Relaxed point defects in LaHf4N6 (Cmcm)

Each is one defect in a periodic cell, named by the atoms that it adds and removes. Nearby atoms may have rearranged, and its site needn't be the most stable one. Unless it was free, the lattice is the bulk crystal's, which may come from another functional.

One N vacancy (Hf40La10N59), relaxed in r2SCAN:
109
Lattice="-8.0457 -5.3325 0 0 -10.6651 0 0 -21.3302 16.536" pbc="T T T"
N -3.218 -10.671 0.001
N -4.827 -5.339 0.001
N 0 -0.008 0.002
Hf -6.436 -14.609 0.769
Hf -4.828 -9.276 0.768
Hf -1.61 -9.277 0.769
Hf -3.217 -3.944 0.768
Hf 0 -3.945 0.764
N -4.828 -13.124 1.347
N -1.609 -13.124 1.345
N -6.436 -7.791 1.345
N -3.218 -7.791 1.347
N 0 -7.792 1.351
Hf -6.437 -11.783 2.24
Hf -3.218 -11.78 2.239
Hf 0 -11.781 2.238
Hf -1.609 -6.451 2.24
Hf -4.828 -6.448 2.239
N -6.438 -15.662 2.534
N -3.22 -15.661 2.53
N -4.826 -10.329 2.53
N -1.607 -10.33 2.534
N 0 -4.996 2.527
La -6.437 -19.721 4.144
N -4.83 -17.856 4.139
La -4.83 -14.378 4.149
La -1.609 -14.389 4.144
N -6.437 -12.511 4.143
N -3.215 -12.523 4.139
N 0 -12.527 4.139
La -3.216 -9.045 4.149
La 0 -9.043 4.148
N -1.609 -7.179 4.143
N -4.816 -20.985 5.735
N -6.442 -15.655 5.744
N -3.23 -15.652 5.735
N 0 -15.645 5.738
N -1.604 -10.322 5.744
Hf -4.827 -17.1 6.05
Hf -3.218 -11.767 6.05
Hf 0 -11.769 6.045
Hf -6.436 -22.422 6.066
Hf -1.61 -17.09 6.066
N -3.217 -18.452 6.917
N -6.431 -18.448 6.929
N 0 -18.44 6.939
N -4.829 -13.12 6.917
N -1.615 -13.115 6.929
Hf -4.831 -19.927 7.507
Hf -1.613 -19.919 7.52
Hf -6.433 -14.586 7.52
Hf -3.215 -14.595 7.507
Hf 0 -14.602 7.528
N -6.435 -21.327 8.267
N -3.224 -21.322 8.271
N 0 -21.319 8.268
N -4.821 -15.99 8.271
N -1.611 -15.995 8.267
Hf -4.835 -22.726 9.048
Hf -1.595 -22.723 9.038
Hf -6.451 -17.391 9.038
Hf -3.211 -17.394 9.048
Hf 0 -17.397 8.985
N -6.442 -24.193 9.629
N -3.212 -24.201 9.633
N -4.834 -18.868 9.633
N -1.604 -18.86 9.629
N 0 -13.52 9.611
Hf -4.838 -25.551 10.482
Hf -6.382 -20.189 10.454
Hf -3.208 -20.218 10.482
Hf 0 -20.191 10.496
Hf -1.664 -14.856 10.454
N -6.438 -26.994 10.803
N -4.811 -21.665 10.814
N -1.608 -21.662 10.803
N -3.235 -16.333 10.814
N -6.456 -30.177 12.378
La -4.834 -28.275 12.387
N -4.827 -24.8 12.409
N -1.59 -24.844 12.378
La -6.424 -22.969 12.395
La -3.212 -22.942 12.387
La 0 -22.949 12.378
N -3.219 -19.468 12.409
N 0 -19.476 12.414
La -1.622 -17.636 12.395
N -6.437 -27.007 14.005
N -3.219 -27.008 14.002
N 0 -27.02 13.994
N -4.826 -21.676 14.002
N -1.608 -21.675 14.005
Hf -6.437 -30.894 14.293
Hf -3.219 -30.883 14.301
Hf -4.827 -25.55 14.301
Hf -1.608 -25.561 14.293
Hf 0 -20.226 14.31
N -4.83 -29.547 15.186
N -1.607 -29.546 15.196
N -6.439 -24.214 15.196
N -3.216 -24.215 15.186
N 0 -24.217 15.182
Hf -4.827 -33.392 15.77
Hf -6.436 -28.064 15.766
Hf -3.219 -28.059 15.77
Hf 0 -28.063 15.768
Hf -1.609 -22.732 15.766
N -6.437 -31.999 16.53
N -1.609 -26.666 16.53
